Relaxed surfaces of InNaCl4 (Pbcn)

Miller indices refer to the conventional cell with roughly a = 6.1 Å, b = 15.7 Å, c = 6.5 Å. A slab's termination, or an adsorbate's site, needn't be the most stable one. Unless it was free, the lattice is the bulk crystal's, which may come from another functional.

A (110) slab (32 Cl, 8 In and 8 Na atoms), relaxed in r2SCAN+rVV10:
48
Lattice="6.4086 0 0 0 16.5927 0 0 0 25.3414" pbc="T T F"
Cl 5.579 6.166 7.451
Cl 4.034 14.462 7.451
Cl 2.603 8.084 8.197
Cl 0.601 16.38 8.197
Na 4.784 3.765 8.395
Na 4.828 12.062 8.395
Cl 3.758 1.256 8.647
Cl 5.855 9.552 8.647
Cl 0.851 3.235 9.287
Cl 2.353 11.531 9.287
In 4.702 7.321 9.387
In 4.911 15.617 9.387
In 1.65 1.053 10.134
In 1.554 9.35 10.134
Cl 3.849 5.252 10.413
Cl 5.764 13.549 10.413
Cl 0.417 7.141 10.853
Cl 2.787 15.437 10.853
Cl 5.932 0.368 11.369
Cl 3.681 8.665 11.369
Na 1.467 4.651 11.625
Na 1.737 12.947 11.625
Cl 2.607 2.163 12.096
Cl 0.597 10.46 12.096
Cl 5.811 3.863 13.245
Cl 3.802 12.16 13.245
Na 4.672 1.376 13.717
Na 4.941 9.672 13.717
Cl 2.728 5.658 13.972
Cl 0.477 13.955 13.972
Cl 5.991 7.182 14.488
Cl 3.622 15.478 14.488
Cl 0.645 0.774 14.929
Cl 2.56 9.071 14.929
In 4.854 4.973 15.207
In 4.759 13.269 15.207
In 1.707 7.002 15.954
In 1.497 15.298 15.954
Cl 4.055 2.792 16.055
Cl 5.558 11.088 16.055
Cl 0.554 4.771 16.695
Cl 2.65 13.067 16.695
Na 1.58 2.261 16.946
Na 1.624 10.558 16.946
Cl 3.805 6.239 17.145
Cl 5.808 14.535 17.145
Cl 0.83 8.157 17.89
Cl 2.374 16.453 17.89

A (100) slab (32 Cl, 8 In and 8 Na atoms), relaxed in r2SCAN+rVV10:
48
Lattice="6.4086 0 0 0 15.416 0 0 0 26.983" pbc="T T F"
Cl 0.798 2.819 7.465
Cl 4.002 12.597 7.465
Cl 3.841 0.84 7.555
Cl 0.637 14.576 7.555
In 1.697 1.05 8.874
In 4.902 14.366 8.874
Na 1.586 4.718 9.137
Na 4.79 10.698 9.137
Cl 5.562 4.922 10.291
Cl 2.357 10.494 10.291
Cl 6.02 0.769 10.385
Cl 2.629 6.959 10.374
Cl 5.834 8.457 10.374
Cl 2.816 14.647 10.385
Cl 2.538 2.704 10.547
Cl 5.743 12.712 10.547
Na 4.86 2.717 11.906
In 4.711 6.601 11.857
In 1.507 8.815 11.857
Na 1.655 12.699 11.906
Cl 0.442 6.905 13.218
Cl 3.646 8.511 13.218
Cl 3.778 4.893 13.314
Cl 0.573 10.523 13.314
Cl 0.573 2.815 13.669
Cl 3.778 12.601 13.669
Cl 3.646 0.803 13.765
Cl 0.442 14.613 13.765
In 1.507 1.107 15.126
Na 1.655 4.991 15.077
Na 4.86 10.425 15.077
In 4.711 14.309 15.126
Cl 5.743 5.004 16.436
Cl 2.538 10.412 16.436
Cl 5.834 0.749 16.609
Cl 2.816 6.939 16.598
Cl 6.02 8.478 16.598
Cl 2.629 14.667 16.609
Cl 2.357 2.786 16.692
Cl 5.562 12.63 16.692
Na 4.79 2.99 17.846
Na 1.586 12.426 17.846
In 4.902 6.658 18.109
In 1.697 8.758 18.109
Cl 0.637 6.868 19.428
Cl 3.841 8.548 19.428
Cl 4.002 4.889 19.518
Cl 0.798 10.527 19.518

A (111) slab (48 Cl, 12 In and 12 Na atoms), relaxed in r2SCAN+rVV10:
72
Lattice="8.8732 0 0 4.2446 16.0406 0 0 0 27.2359" pbc="T T F"
Cl 10.07 5.243 7.369
Cl 4.691 9.553 7.831
Cl 10.062 9.619 7.917
Cl 7.278 2.989 8.017
Cl 7.572 15.381 7.955
Cl 4.42 12.948 8.395
In 11.705 11.12 8.787
Cl 3.134 2.805 8.887
In 9.488 3.449 8.857
Na 5.348 4.691 9.045
Na 7.235 12.875 9.048
Cl 6.996 6.964 9.085
Na 9.789 7.184 9.347
Cl 10.025 12.823 9.403
Na 11.779 14.91 9.715
Cl 0.521 0.996 9.809
Cl 3.595 6.719 9.977
In 5.3 8.47 10.003
In 3.029 0.496 10.052
Cl 7.04 10.365 10.335
Cl 5.548 0.664 10.587
Cl 9.351 4.67 10.915
Cl 3.459 10.179 10.988
Cl 6.886 14.44 11.28
Cl 5.769 4.062 11.659
Cl 9.321 8.254 12.082
Cl 2.889 1.793 12.335
Cl 12.275 14.114 12.277
Cl 5.793 8.087 12.496
In 5.384 1.955 12.838
In 7.542 9.977 12.835
Cl 9.231 11.746 12.859
Cl 7.903 1.543 13.176
Na 0.988 3.597 13.397
Na 11.931 11.598 13.383
Cl 2.688 5.782 13.584
Cl 5.801 11.483 13.652
Na 7.501 13.668 13.839
Na 5.431 5.668 13.853
Cl 9.459 15.722 14.06
Cl 8.132 5.519 14.377
In 9.821 7.288 14.401
In 11.978 15.31 14.398
Cl 2.696 9.179 14.74
Cl 5.6 15.473 14.9
Cl 5.087 3.151 14.959
Cl 8.041 9.011 15.154
Cl 11.593 13.204 15.577
Cl 1.603 2.826 15.956
Cl 5.03 7.086 16.247
Cl 8.012 12.596 16.321
Cl 7.57 0.561 16.649
Cl 10.323 6.9 16.901
In 1.215 0.729 17.184
In 3.189 8.795 17.233
Cl 4.894 10.547 17.259
Cl 3.723 0.228 17.426
Na 5.584 2.355 17.521
Cl 7.337 4.442 17.833
Na 7.573 10.082 17.889
Na 1.255 4.391 18.188
Cl 10.366 10.301 18.151
Na 12.014 12.574 18.191
Cl 5.355 14.46 18.349
In 5.657 6.145 18.449
In 7.874 13.816 18.379
Cl 4.069 4.318 18.841
Cl 10.084 14.276 19.219
Cl 0.917 1.884 19.281
Cl 7.3 7.647 19.318
Cl 3.798 7.712 19.405
Cl 7.292 12.023 19.867

A (120) slab (48 Cl, 12 In and 12 Na atoms), relaxed in r2SCAN+rVV10 with the first 36 atoms held:
72
Lattice="6.4086 0 0 0 19.7054 0 0 0 30.5672" pbc="T T F"
Cl 5.911 19.422 12.078
In 4.806 7.08 12.197
Cl 5.911 9.433 12.249
Na 4.806 12.024 12.211
Cl 3.858 4.829 12.295
Cl 3.858 14.613 12.382
Cl 2.551 1.27 13.384
Cl 0.498 6.45 13.517
Cl 2.551 11.054 13.471
Na 1.602 3.859 13.555
In 1.602 8.803 13.569
Cl 0.498 16.166 13.688
Cl 3.702 7.658 14.479
Na 4.806 0.26 14.612
In 4.806 15.021 14.597
Cl 3.702 17.374 14.65
Cl 5.755 12.771 14.696
Cl 5.755 2.849 14.783
Cl 0.653 9.211 15.784
Cl 2.706 14.391 15.917
Cl 0.653 18.995 15.871
Na 1.602 11.8 15.955
In 1.602 16.745 15.97
Cl 2.706 4.402 16.088
Cl 5.911 15.6 16.879
In 4.806 3.257 16.998
Na 4.806 8.201 17.012
Cl 3.858 1.007 17.096
Cl 5.911 5.61 17.051
Cl 3.858 10.79 17.183
Cl 2.551 17.153 18.185
Cl 0.498 2.627 18.318
Cl 2.551 7.231 18.272
Na 1.602 0.036 18.356
In 1.602 4.981 18.37
Cl 0.498 12.344 18.489
Cl 6.32 13.041 7.363
Cl 4.143 18.232 7.535
Na 5.148 15.615 7.728
Cl 2.627 15.131 8.67
Cl 0.629 0.232 8.891
In 1.635 12.949 8.994
Cl 3.318 11.356 9.226
In 4.926 18.844 9.74
Cl 3.782 1.481 9.784
Na 4.91 4.055 9.997
Cl 5.721 6.638 9.981
Cl 5.851 16.571 10.093
Cl 0.83 3.144 10.97
Cl 0.597 13.235 11.132
Cl 2.817 18.241 11.104
In 1.645 0.836 11.153
Cl 2.694 8.202 11.327
Na 1.717 15.784 11.268
Cl 3.714 3.858 19.24
Na 4.692 15.982 19.299
In 4.763 11.224 19.414
Cl 5.811 18.531 19.435
Cl 3.592 13.524 19.464
Cl 5.579 8.916 19.597
Cl 0.558 15.195 20.474
Cl 0.688 5.422 20.586
Na 1.499 8.006 20.57
Cl 2.626 10.579 20.784
In 1.483 12.922 20.827
Cl 3.09 0.704 21.341
In 4.774 18.817 21.573
Cl 5.78 11.828 21.676
Cl 3.782 16.635 21.897
Na 1.261 16.151 22.839
Cl 2.266 13.533 23.032
Cl 0.089 18.725 23.204

A (101) slab (48 Cl, 12 In and 12 Na atoms), relaxed in r2SCAN+rVV10 with the first 30 atoms held:
72
Lattice="8.8732 0 0 0 15.416 0 0 0 29.3495" pbc="T T F"
Cl 3.659 0.772 11.774
Cl 3.886 4.907 11.762
Cl 3.809 12.615 11.842
Cl 0.82 2.801 13.075
Cl 0.969 14.644 13.143
Cl 0.743 10.509 13.155
Cl 0.818 6.936 13.301
In 7.908 8.81 13.567
Na 3.471 10.483 13.567
Na 7.908 12.641 13.567
In 3.471 14.314 13.567
Cl 6.125 6.936 13.832
Cl 6.2 10.509 13.978
Cl 5.974 14.644 13.99
Cl 6.123 2.801 14.059
Cl 3.134 12.615 15.291
Cl 3.283 0.772 15.359
Cl 3.057 4.907 15.371
Cl 3.132 8.48 15.517
In 5.786 1.102 15.783
Na 1.349 2.775 15.783
Na 5.786 4.933 15.783
In 1.349 6.606 15.783
Cl 8.439 8.48 16.048
Cl 8.288 0.772 16.206
Cl 8.514 4.907 16.195
Cl 8.438 12.615 16.275
Cl 5.448 2.801 17.507
Cl 5.371 10.509 17.587
Cl 5.598 14.644 17.576
Cl 8.062 12.668 7.445
Cl 4.864 10.377 8.445
Cl 5.343 14.737 8.631
Cl 5.06 6.962 8.916
Cl 1.549 7.12 8.972
Na 7.728 10.407 9.029
Na 3.439 12.763 9.152
In 3.235 8.777 9.338
In 7.558 14.089 9.329
Cl 1.613 10.633 9.46
Cl 1.509 2.743 9.581
Cl 1.195 14.601 9.558
Cl 7.493 0.738 10.918
Cl 7.305 4.847 10.884
Cl 7.27 12.339 10.96
Na 1.205 5.051 11.073
Cl 7.393 8.464 11.078
In 1.139 1.129 11.331
In 5.627 6.575 11.33
Na 5.574 2.753 11.396
Cl 3.827 8.493 11.731
Cl 5.43 6.923 17.618
In 3.63 8.841 18.019
Na 3.684 12.663 17.954
In 8.118 14.287 18.019
Cl 1.864 6.952 18.271
Na 8.052 10.365 18.277
Cl 1.987 3.077 18.389
Cl 1.764 14.678 18.431
Cl 1.952 10.569 18.465
Cl 8.062 0.815 19.791
Cl 7.748 12.673 19.768
Cl 7.644 4.783 19.89
In 1.699 1.327 20.021
In 6.023 6.639 20.012
Na 5.818 2.653 20.197
Na 1.529 5.009 20.321
Cl 7.708 8.296 20.378
Cl 4.197 8.454 20.434
Cl 3.915 0.679 20.719
Cl 4.394 5.039 20.904
Cl 1.195 2.748 21.905

A (021) slab (48 Cl, 12 In and 12 Na atoms), relaxed in r2SCAN+rVV10:
72
Lattice="6.137 0 0 0 20.0483 0 0 0 29.3821" pbc="T T F"
Cl 1.736 5.018 7.388
Cl 1.333 15.042 7.388
Na 0.12 2.966 8.2
Na 2.949 12.99 8.2
Cl 4.973 0.542 8.356
Cl 4.232 10.566 8.356
Cl 1.416 8.162 8.851
Cl 1.653 18.186 8.851
In 2.634 6.016 9.39
In 0.434 16.04 9.39
Cl 4.428 4.338 9.616
Cl 4.778 14.362 9.616
Cl 1.766 1.663 9.901
Cl 1.302 11.687 9.901
In 2.849 9.792 10.18
In 0.219 19.817 10.18
Cl 4.275 7.635 10.497
Cl 4.93 17.66 10.497
Cl 1.385 5.21 11.279
Cl 1.684 15.234 11.279
Na 3.155 3.068 11.75
Na 6.05 13.092 11.75
Cl 4.884 0.87 12.015
Cl 4.321 10.894 12.015
Cl 1.492 9.099 12.304
Cl 1.577 19.123 12.304
Na 5.936 6.882 12.755
Na 3.269 16.906 12.755
Cl 4.528 4.613 13.48
Cl 4.677 14.637 13.48
Cl 1.421 2.384 13.856
Cl 1.647 12.408 13.856
In 0.104 0.18 14.101
In 2.964 10.204 14.101
Cl 4.38 8.255 14.483
Cl 4.825 18.279 14.483
Cl 1.312 5.866 14.899
Cl 1.757 15.89 14.899
In 6.033 3.917 15.281
In 3.173 13.941 15.281
Cl 4.716 1.714 15.526
Cl 4.49 11.738 15.526
Cl 1.46 9.508 15.902
Cl 1.609 19.533 15.902
Na 2.868 7.24 16.627
Na 0.201 17.264 16.627
Cl 4.56 5.023 17.078
Cl 4.645 15.047 17.078
Cl 1.253 3.227 17.367
Cl 1.816 13.251 17.367
Na 2.982 1.029 17.632
Na 0.087 11.053 17.632
Cl 4.453 8.911 18.103
Cl 4.752 18.935 18.103
Cl 1.207 6.486 18.885
Cl 1.862 16.51 18.885
In 5.918 4.329 19.202
In 3.288 14.353 19.202
Cl 4.371 2.434 19.481
Cl 4.835 12.459 19.481
Cl 1.359 9.783 19.766
Cl 1.709 19.807 19.766
In 5.703 8.105 19.992
In 3.503 18.129 19.992
Cl 4.484 5.96 20.531
Cl 4.721 15.984 20.531
Cl 1.164 3.555 21.026
Cl 1.905 13.579 21.026
Na 6.017 1.131 21.182
Na 3.188 11.155 21.182
Cl 4.804 9.103 21.994
Cl 4.401 19.128 21.994

A (130) slab (48 Cl, 12 In and 12 Na atoms), relaxed in r2SCAN+rVV10 with the first 32 atoms held:
72
Lattice="6.4086 0 0 0 24.0129 0 0 0 27.2848" pbc="T T F"
Cl 3.702 6.293 11.35
Cl 5.911 18.3 11.35
Na 1.602 0.571 11.515
Na 1.602 12.577 11.515
Na 4.806 8.84 11.83
Na 4.806 20.846 11.83
Cl 2.706 3.117 11.995
Cl 0.498 15.124 11.995
In 1.602 5.412 12.517
Cl 5.755 11.342 12.516
In 1.602 17.419 12.517
Cl 3.858 23.349 12.516
Cl 0.653 7.637 12.871
Cl 2.551 19.644 12.871
Cl 5.911 4.109 13.179
Cl 3.702 16.115 13.179
Cl 0.498 0.597 14.106
Cl 2.706 12.603 14.106
Cl 3.858 9.075 14.414
Cl 5.755 21.081 14.414
Cl 2.551 5.37 14.769
In 4.806 11.299 14.768
Cl 0.653 17.376 14.769
In 4.806 23.306 14.768
Cl 3.702 1.588 15.29
Cl 5.911 13.595 15.29
Na 1.602 7.872 15.454
Na 1.602 19.879 15.454
Na 4.806 4.134 15.77
Na 4.806 16.141 15.77
Cl 0.498 10.418 15.935
Cl 2.706 22.425 15.935
Cl 3.827 11.035 7.182
Cl 5.786 23.042 7.182
Cl 0.544 8.718 7.788
Cl 2.66 20.724 7.788
Na 4.879 1.454 8.086
Na 4.734 13.461 8.086
In 1.929 10.438 8.477
In 1.275 22.444 8.477
Cl 3.969 3.968 8.55
Cl 5.644 15.974 8.55
Cl 2.397 0.55 8.799
Cl 0.807 12.557 8.799
Cl 0.529 5.277 10.187
Cl 2.675 17.284 10.187
Cl 5.734 1.707 10.595
Cl 3.879 13.714 10.595
In 4.841 4.01 10.81
Cl 2.607 10.078 10.763
In 4.772 16.017 10.81
Cl 0.597 22.084 10.763
In 1.568 0.695 16.475
Cl 5.811 6.634 16.522
In 1.636 12.701 16.475
Cl 3.801 18.64 16.522
Cl 0.675 2.998 16.69
Cl 2.529 15.004 16.69
Cl 3.734 11.435 17.098
Cl 5.879 23.441 17.098
Cl 4.011 4.155 18.486
Cl 5.602 16.162 18.486
Cl 2.439 0.737 18.735
Cl 0.765 12.744 18.735
In 5.133 6.274 18.808
In 4.479 18.28 18.808
Na 1.53 3.251 19.199
Na 1.674 15.257 19.199
Cl 3.748 7.994 19.496
Cl 5.865 20 19.496
Cl 0.622 5.677 20.103
Cl 2.582 17.683 20.103

A (010) slab (16 Cl, 4 In and 4 Na atoms), relaxed in r2SCAN+rVV10:
24
Lattice="6.137 0 0 0 6.4086 0 0 0 28.6915" pbc="T T F"
Cl 4.82 3.257 7.08
Cl 1.317 6.356 7.08
In 0 1.602 8.117
Na 3.068 4.806 9.101
Cl 4.647 0.524 9.663
Cl 1.49 2.681 9.663
Cl 4.516 3.822 11.484
Cl 1.621 5.791 11.484
Na 0 1.602 11.751
In 3.068 4.806 13.18
Cl 4.495 0.47 13.623
Cl 1.642 2.734 13.623
Cl 4.495 3.674 15.068
Cl 1.642 5.939 15.068
In 3.068 1.602 15.511
Na 0 4.806 16.94
Cl 4.516 0.618 17.207
Cl 1.621 2.587 17.207
Cl 4.647 3.728 19.029
Cl 1.49 5.885 19.029
Na 3.068 1.602 19.59
In 0 4.806 20.575
Cl 4.82 0.053 21.611
Cl 1.317 3.151 21.611
